Relaxed structures: P63/mmc V2AlC(0001) on P63/mmc V2GaC(0001)

1 cell of V2AlC(0001) on 1 of V2GaC(0001), with [1-210] along [11-20]; the film is strained by +1.1% and +1.1% in the plane and −0.7% along its normal. The learned potential PET-MAD placed the film on the substrate, for up to three pairs of terminations. DFT then relaxed up to 6 Å on each side of the interface, with the rest of the substrate held and the rest of the film rigid, and the same atoms of each slab alone.

The interface (2 Al, 4 C, 2 Ga and 8 V atoms), relaxed in r2SCAN+rVV10:
16
Lattice="2.912 0 0 -1.456 2.5219 0 0 0 38.4" pbc="T T F"
Ga 0.001 1.687 7.269
V 1.456 0.843 9.354
C -0.002 0.003 10.455
V -0.001 1.684 11.557
Ga 1.465 0.838 13.642
V 0.013 1.679 15.72
C -1.437 2.516 16.846
V 1.489 0.828 17.955
V -0.039 1.709 20.191
C 2.887 0.019 21.304
V 1.437 0.857 22.433
Al -0.021 1.699 24.565
V 1.433 0.86 26.704
C 2.888 0.019 27.821
V -0.022 1.7 28.933
Al 1.432 0.862 31.127

The strained slab of P63/mmc V2AlC(0001) alone (2 Al, 2 C and 4 V atoms), relaxed in r2SCAN+rVV10:
8
Lattice="2.912 0 0 -1.456 2.5219 0 0 0 24" pbc="T T F"
V -0.004 1.692 6.553
C 0.001 0.008 7.572
V 1.457 0.849 8.711
Al -0.002 1.692 10.872
V 1.451 0.852 13.011
C -0.005 0.012 14.128
V -0.004 1.693 15.239
Al 1.45 0.854 17.434

The interface (2 Al, 4 C, 2 Ga and 8 V atoms), relaxed in r2SCAN+rVV10:
16
Lattice="2.912 0 0 -1.456 2.5219 0 0 0 38.4" pbc="T T F"
V -0.001 1.68 7.387
C 0.001 0 8.429
V 1.458 0.841 9.53
Ga 0 1.681 11.629
V 1.458 0.836 13.712
C 1.457 2.518 14.811
V 0 1.678 15.91
Ga 1.461 0.832 18.001
V 0.001 1.673 20.086
C 1.459 2.513 21.19
V 1.462 0.83 22.294
Al 0.001 1.673 24.439
V 1.455 0.833 26.578
C 1.454 2.515 27.695
V 0 1.674 28.807
Al 1.454 0.835 31.002

The interface (2 Al, 4 C, 2 Ga and 8 V atoms), relaxed in r2SCAN+rVV10:
16
Lattice="2.912 0 0 -1.456 2.5219 0 0 0 38.4" pbc="T T F"
Ga 0.001 1.687 7.387
V 1.456 0.843 9.472
C -0.002 0.003 10.573
V -0.001 1.684 11.675
Ga 1.46 0.84 13.762
V 0.003 1.682 15.852
C -1.452 2.522 16.955
V 1.462 0.839 18.059
Al 0.002 1.682 20.206
V 1.466 0.837 22.349
C -1.449 2.52 23.455
V 0.003 1.682 24.561
Al 1.462 0.839 26.696
V 0.008 1.682 28.841
C -1.449 2.52 29.959
V 1.463 0.838 31.002

The strained slab of P63/mmc V2AlC(0001) alone (2 Al, 2 C and 4 V atoms), relaxed in r2SCAN+rVV10:
8
Lattice="2.912 0 0 -1.456 2.5219 0 0 0 24" pbc="T T F"
Al 0.001 1.684 6.641
V 1.468 0.837 8.776
C -1.448 2.52 9.883
V 0.005 1.681 10.991
Al 1.463 0.839 13.127
V 0.009 1.681 15.272
C -1.448 2.52 16.39
V 1.464 0.837 17.432
